Relaxed structures from a DFT study of a regular In-O bond near the interface of amorphous Al2O3 on bixbyite In2O3(001)

They can include metastable forms and reference structures, such as a clean host or a free molecule. Learned potentials proposed many of the starting structures, and made any amorphous part.

A reaction's end (Al44H2In48O139), relaxed in r2SCAN:
233
Lattice="10.1571 0 0 0 10.1571 0 0 0 26.5713" pbc="T T T"
O 1.3 1.34 0.208
O 6.399 3.967 0.222
O 1.951 4.554 0.293
O 3.418 9.482 0.634
In 0.046 4.938 1.093
In 2.489 7.688 1.08
In 0.195 9.938 1.13
In 2.629 2.726 1.187
In 7.823 2.739 1.202
In 5.261 5.415 1.25
In 7.608 7.737 1.176
In 4.946 0.386 1.569
O 9.169 1.283 2.182
O 4.111 3.994 2.227
O 1.075 6.424 2.201
O 6.237 9.026 2.188
O 3.923 6.74 2.378
O 8.692 4.16 2.533
O 6.725 6.313 2.53
O 8.995 8.685 2.49
O 6.354 1.66 2.583
O 1.553 9.157 2.568
O 3.47 1.379 2.684
O 1.29 3.62 2.68
In 2.569 5.196 3.342
In 7.741 0.117 3.371
In 9.915 2.679 3.731
In 5.447 7.701 3.715
In 0.375 7.765 3.726
In 4.826 2.692 3.793
In 2.536 0.137 4.109
In 7.721 5.219 4.093
O 6.381 3.651 4.838
O 9.022 6.805 4.844
O 3.933 8.709 4.778
O 8.661 1.258 4.923
O 1.258 1.711 4.907
O 3.59 4.133 4.944
O 1.656 6.341 4.91
O 6.714 9.171 4.891
O 4.032 1.326 5.33
O 9.137 4.028 5.303
O 6.257 6.414 5.273
O 1.168 9.091 5.327
In 5.166 9.956 6.244
In 0.073 0.497 6.292
In 2.627 2.697 6.278
In 7.714 2.684 6.27
In 5.16 4.878 6.277
In 0.098 5.572 6.263
In 2.615 7.751 6.256
In 7.686 7.771 6.256
O 6.278 1.352 7.219
O 1.213 4.039 7.242
O 4.048 6.427 7.225
O 9.109 9.109 7.221
O 1.664 1.272 7.627
O 6.745 4.121 7.582
O 8.678 6.354 7.582
O 3.588 9.189 7.572
O 9.055 1.726 7.695
O 3.974 3.655 7.71
O 1.284 6.798 7.688
O 6.35 8.743 7.659
In 7.694 0.155 8.444
In 2.634 5.236 8.471
In 0.456 2.694 8.805
In 5.527 2.699 8.812
In 4.815 7.782 8.784
In 9.905 7.783 8.793
In 2.64 0.158 9.137
In 7.728 5.242 9.121
O 9.079 3.669 9.889
O 6.382 6.825 9.859
O 1.292 8.753 9.91
O 6.751 1.28 9.974
O 3.978 1.723 9.95
O 1.678 4.119 10.013
O 3.596 6.376 9.989
O 8.685 9.214 9.968
O 6.336 4.061 10.327
O 4.057 9.148 10.342
O 1.22 1.361 10.391
O 9.159 6.434 10.356
In 7.758 2.712 11.301
In 0.111 4.882 11.324
In 5.224 5.608 11.304
In 2.653 7.818 11.324
In 7.699 7.793 11.306
In 0.091 9.993 11.332
In 5.162 0.528 11.355
In 2.653 2.676 11.371
O 4.116 4.03 12.173
O 6.258 9.133 12.256
O 9.152 1.373 12.389
O 1.212 6.43 12.354
O 6.784 6.364 12.624
O 6.401 1.816 12.652
O 8.733 4.117 12.654
O 4.012 6.877 12.699
O 9.075 8.768 12.668
O 1.667 9.195 12.676
O 1.337 3.652 12.768
O 3.613 1.302 12.859
In 7.652 0.136 13.449
In 2.716 5.267 13.386
In 0.393 7.747 13.817
In 4.915 2.74 13.875
In 9.977 2.727 13.932
In 5.503 7.744 13.952
In 7.871 5.32 14.162
In 2.568 0.061 14.296
O 3.817 4.248 14.806
O 8.918 6.989 14.888
O 6.973 8.965 14.903
O 4.16 9.037 15.023
O 1.074 1.423 15.079
O 6.727 3.581 15.087
O 8.691 1.136 15.204
O 5.817 1.242 15.208
O 2.161 6.303 15.238
O 9.353 4.181 15.343
O 6.103 6.154 15.268
O 1.12 8.914 15.447
Al 7.264 2.014 15.786
Al 8.012 8.091 15.959
Al 4.796 0.137 16.098
Al 10.154 0.19 16.096
O 3.363 1.174 16.256
Al 6.059 4.75 16.27
Al 3.083 4.943 16.279
O 1.623 3.888 16.408
Al 1.938 2.108 16.715
Al 0.084 4.797 16.716
Al 1.722 7.328 16.656
O 9.159 9.075 16.924
O 4.655 4.103 17.108
O 0.16 6.529 17.189
O 7.498 4.884 17.39
O 7.088 7.606 17.364
O 0.655 1.099 17.524
O 7.333 2.079 17.547
O 2.897 6.139 17.628
O 5.61 9.903 17.585
O 1.515 8.525 18.007
O 9.807 3.962 18.315
Al 9.917 8.133 18.344
Al 8.05 3.479 18.409
Al 7.625 6.324 18.404
O 2.486 2.794 18.454
Al 4.204 3.215 18.547
Al 5.897 8.311 18.583
Al 6.555 0.828 18.703
O 4.186 8.008 18.977
Al 0.803 0.719 19.257
O 5.055 1.832 19.341
Al 1.141 3.606 19.348
Al 2.64 8.73 19.348
Al 3.415 6.239 19.385
O 6.255 6.615 19.413
O 8.953 6.945 19.43
O 4.338 4.578 19.645
O 6.873 9.428 19.591
O 9.799 9.536 19.583
O 2.503 0.287 19.742
O 6.996 3.942 19.72
O 7.788 1.476 20.008
O 0.353 2.209 20.149
O 1.941 4.875 20.268
O 2.139 7.327 20.274
Al 5.984 5.337 20.604
Al 8.309 9.841 20.631
Al 3.982 1.032 20.743
Al 6.551 2.595 20.881
O 4.33 6.277 21.206
Al 8.627 6.775 21.229
Al 3.73 4.248 21.409
Al 9.318 2.282 21.538
O 3.156 2.488 21.503
Al 1.716 6.178 21.627
O 5.608 1.245 21.661
O 7.357 5.69 21.739
O 3.797 9.511 21.734
O 5.498 3.96 21.779
O 7.985 8.37 21.751
O 9.287 0.545 21.959
O 10.107 6.116 21.982
O 7.8 2.929 22.114
Al 4.043 7.741 22.186
O 0.207 3.392 22.488
O 2.561 4.675 22.713
Al 1.89 2.875 22.845
O 2.449 7.355 22.838
O 1.617 0.988 22.956
Al 6.976 4.239 23.087
Al 3.057 0.034 23.192
Al 0.125 0.113 23.343
Al 7.013 8.322 23.275
Al 5.897 1.238 23.383
Al 10.016 4.96 23.387
O 5.298 7.764 23.453
O 7.106 10.084 23.795
O 4.299 0.92 24.038
O 0.221 8.635 23.961
O 8.476 4.712 24.137
O 6.208 2.772 24.162
O 6.17 5.41 24.174
O 8.013 7.442 24.416
O 0.879 5.898 24.55
Al 1.839 7.708 24.534
O 1.65 3.186 24.631
O 2.776 9.272 24.626
O 9.604 1.115 24.68
Al 4.849 6.3 24.886
Al 8.12 0.324 25.209
Al 2.354 4.891 25.172
Al 7.558 5.864 25.203
O 4.141 4.516 25.351
O 3.17 6.735 25.404
Al 9.522 7.805 25.394
Al 0.418 2.337 25.614
Al 5.284 3.183 25.614
Al 3.878 0.107 25.657
O 5.59 9.646 25.987
H 5.613 8.691 26.161
O 7.221 1.333 26.303
O 5.998 6.768 26.296
O 0.928 8.057 26.291
O 8.681 9.19 26.302
H 6.501 0.66 26.402
O 4.317 1.833 26.481
O 9.456 3.326 26.519
O 8.787 6.378 26.538

A reaction's end (Al44H2In48O139), relaxed in HSE06:
233
Lattice="10.1571 0 0 0 10.1571 0 0 0 26.5713" pbc="T T T"
O 9.564 3.219 0.017
O 6.332 3.825 0.321
O 1.923 4.489 0.283
O 3.723 9.441 0.511
In 0.046 4.946 1.089
In 2.58 7.703 1.063
In 7.549 7.772 1.105
In 0.176 9.834 1.107
In 7.875 2.654 1.171
In 5.271 0.575 1.31
In 2.661 2.768 1.279
In 5.386 5.327 1.415
O 6.261 9.069 2.147
O 9.295 1.233 2.152
O 1.139 6.408 2.188
O 4.127 3.993 2.314
O 3.98 6.736 2.379
O 8.715 4.133 2.51
O 9.019 8.648 2.491
O 1.638 9.148 2.477
O 3.622 1.32 2.599
O 6.799 6.358 2.564
O 6.473 1.688 2.702
O 1.33 3.618 2.712
In 7.802 0.097 3.37
In 2.609 5.211 3.377
In 9.949 2.664 3.728
In 0.421 7.755 3.696
In 5.494 7.751 3.7
In 4.881 2.645 3.824
In 2.624 0.138 4.035
In 7.776 5.221 4.099
O 9.075 6.799 4.848
O 3.974 8.712 4.781
O 8.719 1.26 4.905
O 1.321 1.692 4.873
O 6.414 3.676 4.85
O 1.69 6.35 4.91
O 6.757 9.172 4.883
O 3.627 4.122 4.964
O 4.062 1.316 5.325
O 9.18 4.026 5.29
O 6.293 6.427 5.264
O 1.22 9.099 5.251
In 2.645 7.767 6.246
In 7.722 7.769 6.249
In 5.202 9.954 6.241
In 0.128 0.489 6.261
In 2.659 2.693 6.273
In 7.75 2.687 6.259
In 5.195 4.892 6.274
In 0.131 5.577 6.263
O 6.316 1.354 7.202
O 1.245 4.042 7.236
O 4.072 6.434 7.221
O 9.152 9.113 7.2
O 1.69 1.274 7.615
O 6.777 4.119 7.579
O 8.709 6.357 7.581
O 6.383 8.749 7.649
O 3.618 9.195 7.567
O 9.094 1.723 7.667
O 4.005 3.662 7.708
O 1.312 6.808 7.673
In 7.731 0.165 8.426
In 2.663 5.24 8.462
In 0.477 2.7 8.793
In 5.555 2.703 8.802
In 4.839 7.789 8.776
In 9.93 7.785 8.785
In 2.662 0.163 9.131
In 7.751 5.245 9.116
O 6.398 6.825 9.849
O 4.001 1.728 9.946
O 9.1 3.671 9.884
O 1.312 8.761 9.902
O 8.708 9.215 9.946
O 6.775 1.29 9.955
O 1.692 4.128 10
O 3.616 6.388 9.98
O 6.355 4.069 10.319
O 9.178 6.438 10.346
O 4.071 9.154 10.332
O 1.241 1.367 10.374
In 5.18 0.536 11.341
In 7.77 2.72 11.295
In 0.129 4.888 11.319
In 5.237 5.612 11.296
In 2.669 7.825 11.318
In 7.711 7.799 11.291
In 0.106 10.004 11.315
In 2.67 2.688 11.361
O 4.124 4.044 12.172
O 6.28 9.146 12.233
O 9.161 1.38 12.379
O 1.226 6.436 12.364
O 6.408 1.819 12.642
O 8.744 4.127 12.643
O 6.791 6.374 12.609
O 9.085 8.782 12.639
O 4.023 6.881 12.691
O 1.673 9.201 12.661
O 3.619 1.312 12.849
O 1.347 3.661 12.756
In 7.664 0.141 13.434
In 2.732 5.275 13.393
In 0.384 7.764 13.797
In 4.916 2.735 13.868
In 9.985 2.736 13.918
In 5.511 7.751 13.938
In 7.87 5.32 14.153
In 2.565 0.065 14.284
O 3.824 4.245 14.81
O 8.913 6.993 14.858
O 6.98 8.964 14.876
O 4.17 9.059 14.992
O 1.063 1.419 15.061
O 6.723 3.579 15.086
O 8.679 1.136 15.195
O 5.806 1.254 15.214
O 9.346 4.174 15.33
O 6.114 6.151 15.251
O 2.185 6.293 15.254
O 1.112 8.915 15.423
Al 7.258 2.013 15.792
Al 8.002 8.082 15.941
Al 4.781 0.147 16.092
Al 10.147 0.185 16.077
O 3.342 1.171 16.242
Al 6.038 4.747 16.255
Al 3.073 4.934 16.287
O 1.61 3.88 16.403
Al 1.923 2.104 16.709
Al 0.066 4.781 16.712
Al 1.706 7.296 16.668
O 9.152 9.065 16.899
O 4.641 4.103 17.116
O 0.139 6.513 17.169
O 7.47 4.887 17.39
O 7.067 7.621 17.354
O 0.639 1.098 17.506
O 7.318 2.074 17.558
O 2.877 6.125 17.648
O 5.578 9.912 17.59
O 1.492 8.501 18.005
O 9.779 3.961 18.315
Al 9.892 8.14 18.325
Al 8.014 3.488 18.413
Al 7.593 6.334 18.39
O 2.46 2.799 18.456
Al 4.181 3.218 18.558
Al 5.87 8.319 18.582
Al 6.518 0.833 18.718
O 4.158 8.021 18.998
Al 0.775 0.736 19.242
O 5.021 1.833 19.373
Al 1.115 3.609 19.355
Al 3.396 6.247 19.402
O 6.219 6.612 19.395
O 8.931 6.946 19.405
Al 2.602 8.732 19.356
O 6.85 9.43 19.589
O 9.775 9.554 19.556
O 2.464 0.295 19.715
O 6.945 3.92 19.719
O 4.308 4.579 19.653
O 7.741 1.468 20.04
O 0.308 2.215 20.149
O 1.92 4.867 20.293
O 2.116 7.33 20.294
Al 5.953 5.332 20.594
Al 8.303 9.854 20.612
Al 3.913 1.034 20.77
Al 6.487 2.582 20.906
O 4.288 6.277 21.203
Al 8.622 6.769 21.203
Al 3.678 4.255 21.411
Al 9.256 2.282 21.54
O 3.084 2.49 21.51
O 5.518 1.255 21.719
O 7.343 5.693 21.704
Al 1.711 6.181 21.656
O 8.053 8.386 21.717
O 3.665 9.555 21.737
O 5.452 3.966 21.785
O 9.242 0.555 21.978
O 10.092 6.118 21.986
O 7.749 2.951 22.115
Al 4.039 7.778 22.15
O 0.144 3.396 22.496
O 2.52 4.666 22.736
Al 1.823 2.862 22.829
O 2.466 7.357 22.866
O 1.518 0.987 23.029
Al 6.914 4.251 23.075
Al 2.972 0.015 23.231
O 5.373 8.018 23.241
Al 7.073 8.41 23.205
Al 0.003 0.109 23.415
Al 9.956 4.965 23.383
Al 5.766 1.218 23.453
O 7.063 10.146 23.833
O 0.176 8.607 23.98
O 8.405 4.741 24.141
O 6.086 5.481 24.096
O 4.153 0.93 24.156
O 6.163 2.757 24.194
O 7.977 7.488 24.404
Al 1.808 7.675 24.541
O 1.605 3.147 24.614
O 0.861 5.868 24.551
O 2.607 9.299 24.679
O 9.468 1.055 24.803
H 5.499 8.733 24.874
Al 4.782 6.03 25.088
Al 2.292 4.812 25.152
Al 7.49 5.93 25.16
Al 7.873 0.327 25.395
O 4.084 4.393 25.351
O 3.165 6.698 25.443
Al 9.489 7.817 25.401
Al 0.431 2.239 25.59
Al 5.268 3.094 25.669
Al 3.189 0.432 25.809
O 5.791 9.003 25.767
O 0.925 8.044 26.331
H 4.962 8.897 26.301
O 8.666 9.177 26.347
O 6.026 6.48 26.352
O 4.17 1.894 26.509
O 8.773 6.391 26.509
O 1.552 1.153 26.553
O 6.941 1.196 26.555

A reaction's end (Al44H2In48O139), relaxed in HSE06:
233
Lattice="10.1571 0 0 0 10.1571 0 0 0 26.5713" pbc="T T T"
O 9.641 3.264 0.025
O 6.418 4.018 0.193
O 1.998 4.552 0.277
O 3.708 9.451 0.418
In 2.618 7.71 0.988
In 0.104 5.01 1.055
In 7.502 7.899 1.095
In 0.22 9.897 1.136
In 2.72 2.808 1.228
In 7.925 2.817 1.208
In 5.357 5.454 1.316
In 5.149 0.403 1.399
O 9.302 1.301 2.154
O 1.168 6.443 2.185
O 4.191 4.037 2.253
O 3.981 6.781 2.377
O 6.253 9.091 2.362
O 6.474 1.707 2.522
O 8.786 4.214 2.521
O 6.797 6.389 2.533
O 9.026 8.712 2.507
O 1.674 9.175 2.465
O 3.612 1.344 2.589
O 1.393 3.633 2.695
In 7.811 0.141 3.394
In 2.639 5.243 3.353
In 10 2.707 3.723
In 0.436 7.782 3.678
In 4.915 2.683 3.762
In 5.505 7.728 3.769
In 2.637 0.155 4.049
In 7.795 5.268 4.08
O 6.449 3.679 4.81
O 9.095 6.833 4.848
O 3.987 8.732 4.803
O 8.74 1.304 4.899
O 1.344 1.713 4.878
O 3.663 4.14 4.932
O 1.712 6.37 4.904
O 6.797 9.215 4.962
O 1.232 9.12 5.248
O 4.105 1.344 5.29
O 9.2 4.056 5.282
O 6.327 6.431 5.282
In 2.657 7.783 6.248
In 0.145 0.512 6.263
In 2.692 2.712 6.256
In 7.773 2.715 6.253
In 5.213 4.894 6.265
In 0.154 5.599 6.253
In 7.754 7.8 6.27
In 5.223 9.982 6.257
O 6.338 1.381 7.212
O 1.271 4.059 7.225
O 4.093 6.444 7.216
O 9.185 9.137 7.22
O 1.718 1.295 7.61
O 6.793 4.138 7.569
O 8.732 6.373 7.585
O 3.635 9.212 7.571
O 9.114 1.744 7.663
O 4.025 3.671 7.697
O 1.331 6.823 7.675
O 6.404 8.769 7.682
In 7.752 0.183 8.435
In 2.681 5.253 8.456
In 0.499 2.716 8.786
In 5.571 2.714 8.801
In 4.855 7.8 8.779
In 9.95 7.796 8.794
In 2.675 0.175 9.132
In 7.766 5.257 9.114
O 4.015 1.739 9.948
O 9.113 3.678 9.883
O 6.411 6.828 9.855
O 1.327 8.771 9.909
O 6.79 1.3 9.963
O 1.708 4.138 9.997
O 3.63 6.396 9.979
O 8.723 9.225 9.957
O 6.368 4.075 10.314
O 9.19 6.445 10.349
O 4.081 9.163 10.338
O 1.251 1.375 10.373
In 5.192 0.543 11.343
In 7.781 2.725 11.298
In 0.137 4.891 11.317
In 5.247 5.616 11.295
In 2.681 7.832 11.32
In 7.722 7.804 11.293
In 0.118 10.011 11.322
In 2.679 2.693 11.361
O 4.133 4.048 12.174
O 6.288 9.15 12.237
O 9.171 1.383 12.388
O 1.234 6.439 12.358
O 6.417 1.823 12.647
O 8.752 4.131 12.645
O 6.797 6.377 12.611
O 9.093 8.784 12.647
O 4.028 6.882 12.693
O 1.678 9.201 12.671
O 1.353 3.66 12.756
O 3.621 1.315 12.853
In 7.671 0.14 13.441
In 2.735 5.278 13.389
In 0.388 7.756 13.8
In 4.918 2.737 13.87
In 9.992 2.736 13.923
In 5.518 7.751 13.937
In 7.87 5.317 14.155
In 2.566 0.065 14.291
O 3.819 4.248 14.811
O 8.914 6.989 14.862
O 6.982 8.961 14.883
O 4.169 9.053 14.991
O 1.057 1.408 15.075
O 6.717 3.575 15.09
O 8.675 1.128 15.206
O 5.8 1.25 15.218
O 9.34 4.167 15.332
O 6.114 6.148 15.252
O 2.148 6.281 15.25
O 1.108 8.901 15.438
Al 7.253 2.006 15.795
Al 7.999 8.072 15.949
Al 4.781 0.137 16.094
Al 10.141 0.172 16.09
O 3.338 1.157 16.25
Al 6.028 4.744 16.256
Al 3.054 4.927 16.283
O 1.6 3.864 16.411
Al 1.917 2.086 16.721
Al 0.057 4.771 16.717
Al 1.677 7.294 16.666
O 9.143 9.057 16.914
O 4.63 4.1 17.117
O 0.114 6.502 17.185
O 7.459 4.877 17.394
O 7.065 7.606 17.362
O 0.639 1.072 17.526
O 7.309 2.062 17.562
O 2.851 6.117 17.638
O 5.576 9.896 17.59
O 1.47 8.492 18.021
O 9.766 3.938 18.311
Al 9.871 8.131 18.348
Al 8.003 3.477 18.412
Al 7.591 6.321 18.4
O 2.454 2.776 18.46
Al 4.171 3.207 18.554
Al 5.859 8.3 18.584
Al 6.512 0.818 18.722
O 4.147 7.991 18.979
Al 0.761 0.703 19.265
Al 1.099 3.586 19.347
O 5.009 1.819 19.36
Al 3.356 6.217 19.395
O 6.22 6.601 19.408
O 8.913 6.941 19.434
Al 2.603 8.71 19.351
O 6.826 9.414 19.6
O 9.747 9.531 19.589
O 6.945 3.916 19.725
O 4.294 4.57 19.651
O 2.46 0.263 19.756
O 7.725 1.45 20.048
O 0.302 2.192 20.155
O 1.891 4.879 20.241
O 2.115 7.324 20.304
Al 5.942 5.32 20.597
Al 8.257 9.827 20.651
Al 3.923 1.026 20.757
Al 6.492 2.58 20.911
O 4.289 6.264 21.213
Al 8.582 6.766 21.233
Al 3.687 4.245 21.41
O 3.094 2.485 21.5
Al 9.256 2.25 21.552
Al 1.674 6.162 21.64
O 5.516 1.25 21.704
O 7.313 5.679 21.738
O 5.45 3.958 21.781
O 7.927 8.351 21.77
O 3.745 9.503 21.77
O 9.214 0.52 21.994
O 10.062 6.105 21.986
O 7.754 2.938 22.118
Al 3.99 7.725 22.189
O 0.138 3.381 22.49
O 2.483 4.671 22.679
Al 1.817 2.857 22.809
O 1.515 0.978 22.945
O 2.412 7.346 22.865
Al 6.946 4.249 23.083
Al 2.96 0.012 23.202
Al 6.956 8.313 23.291
Al 0.025 0.073 23.409
Al 5.75 1.216 23.437
Al 9.966 4.948 23.388
O 5.239 7.746 23.473
O 6.959 10.066 23.827
O 0.138 8.559 23.961
O 4.148 0.906 24.137
O 6.119 2.766 24.146
O 8.435 4.73 24.162
O 6.136 5.397 24.186
O 7.934 7.489 24.494
Al 1.783 7.709 24.549
O 1.627 3.155 24.596
O 0.853 5.859 24.552
O 2.516 9.363 24.651
O 9.512 1.004 24.784
Al 4.813 6.328 24.881
Al 2.301 4.866 25.134
O 4.069 4.575 25.228
Al 7.499 5.873 25.251
Al 7.88 0.147 25.37
O 3.156 6.809 25.434
Al 9.511 7.776 25.432
Al 0.434 2.239 25.564
Al 5.258 3.349 25.551
Al 3.228 0.468 25.759
H 5.682 8.94 25.894
H 6.371 1.525 26.218
O 7.328 1.55 26.251
O 5.976 6.702 26.296
O 0.949 7.993 26.306
O 6.358 9.473 26.319
O 8.834 9.191 26.39
O 1.624 1.222 26.544
O 4.358 1.952 26.462
O 8.766 6.388 26.558
